Relaxed structures: In0.125Al0.875As0.5Sb0.5/GaAs0.0625Sb0.9375 on GaSb(001)

Each layer is strained to the substrate's lattice, and an alloy is one quasirandom cell.

A superlattice of the two layers (Al21As16Ga24In3Sb32), relaxed in r2SCAN:
96
Lattice="8.6394 0 0 0 8.6394 0 0 0 35.5823" pbc="T T T"
Al 4.402 4.351 0.736
Al 8.546 4.327 0.775
In 8.634 0.003 0.863
Al 4.333 8.611 0.86
Sb 2.174 4.345 2.225
As 6.455 4.345 2.185
As 2.274 8.613 2.277
As 6.373 8.628 2.29
Al 6.379 2.174 3.535
Al 2.284 2.053 3.615
Al 6.453 6.482 3.603
Al 2.186 6.587 3.71
As 4.349 2.144 4.986
Sb 8.634 2.141 4.997
As 4.354 6.507 5.005
As 8.607 6.531 4.976
Al 4.315 4.322 6.268
Al 4.413 0.009 6.371
Al 0.021 4.456 6.372
Al 8.538 8.539 6.476
As 6.442 0.044 7.813
Sb 6.447 4.269 7.82
Sb 2.214 4.369 7.902
Sb 2.192 8.602 7.92
Al 6.45 2.038 9.285
Al 2.179 2.174 9.418
In 6.361 6.573 9.414
Al 2.31 6.476 9.546
Sb 8.585 2.211 10.87
Sb 4.362 2.124 10.954
Sb 0.05 6.421 10.96
As 4.28 6.514 11.054
Al 4.428 4.417 12.396
Al 8.488 4.299 12.512
Al 4.314 8.541 12.508
In 0.004 0.02 12.601
Sb 2.18 4.322 13.858
As 6.417 4.349 13.929
As 2.295 8.61 13.978
As 6.341 8.609 13.967
Al 6.327 2.142 15.235
Al 2.311 2.068 15.288
Al 6.443 6.499 15.329
Al 2.18 6.546 15.362
Sb 8.636 2.128 16.627
As 8.637 6.519 16.643
As 4.323 2.14 16.717
As 4.31 6.488 16.692
Ga 4.312 4.328 18.007
Ga 0.002 4.417 18.013
Ga 0.065 8.551 18.125
Ga 4.258 8.618 18.09
Sb 2.159 4.333 19.535
Sb 6.476 4.338 19.539
As 2.168 8.614 19.522
Sb 6.473 8.613 19.58
Ga 2.153 2.055 20.96
Ga 2.178 6.573 20.994
Ga 6.483 2.162 21.055
Ga 6.459 6.468 21.1
Sb 0.018 2.141 22.557
Sb 4.299 2.143 22.552
Sb 0.02 6.492 22.563
Sb 4.296 6.491 22.599
Ga 4.318 0.008 24.124
Ga 0.016 4.317 24.092
Ga 4.301 4.308 24.104
Ga 0.001 8.638 24.11
Sb 2.154 0.003 25.648
Sb 6.484 0.002 25.646
Sb 2.155 4.315 25.648
Sb 6.482 4.316 25.652
Ga 6.485 2.139 27.205
Ga 2.154 2.16 27.178
Ga 2.155 6.478 27.174
Ga 6.483 6.499 27.202
Sb 0.021 2.146 28.736
Sb 4.299 2.139 28.721
Sb 0.021 6.493 28.739
Sb 4.299 6.5 28.722
Ga 0.002 4.316 30.248
Ga 4.319 4.319 30.21
Ga 0.109 0.004 30.313
Ga 4.213 0.001 30.309
Sb 6.481 0.007 31.733
As 2.161 0.004 31.783
Sb 2.179 4.316 31.752
Sb 6.461 4.314 31.756
Ga 2.185 2.079 33.234
Ga 2.175 6.562 33.212
Ga 6.455 2.14 33.281
Ga 6.473 6.5 33.254
Sb 0.002 6.433 34.747
Sb 4.319 2.122 34.845
Sb 0.001 2.215 34.755
Sb 4.325 6.523 34.787
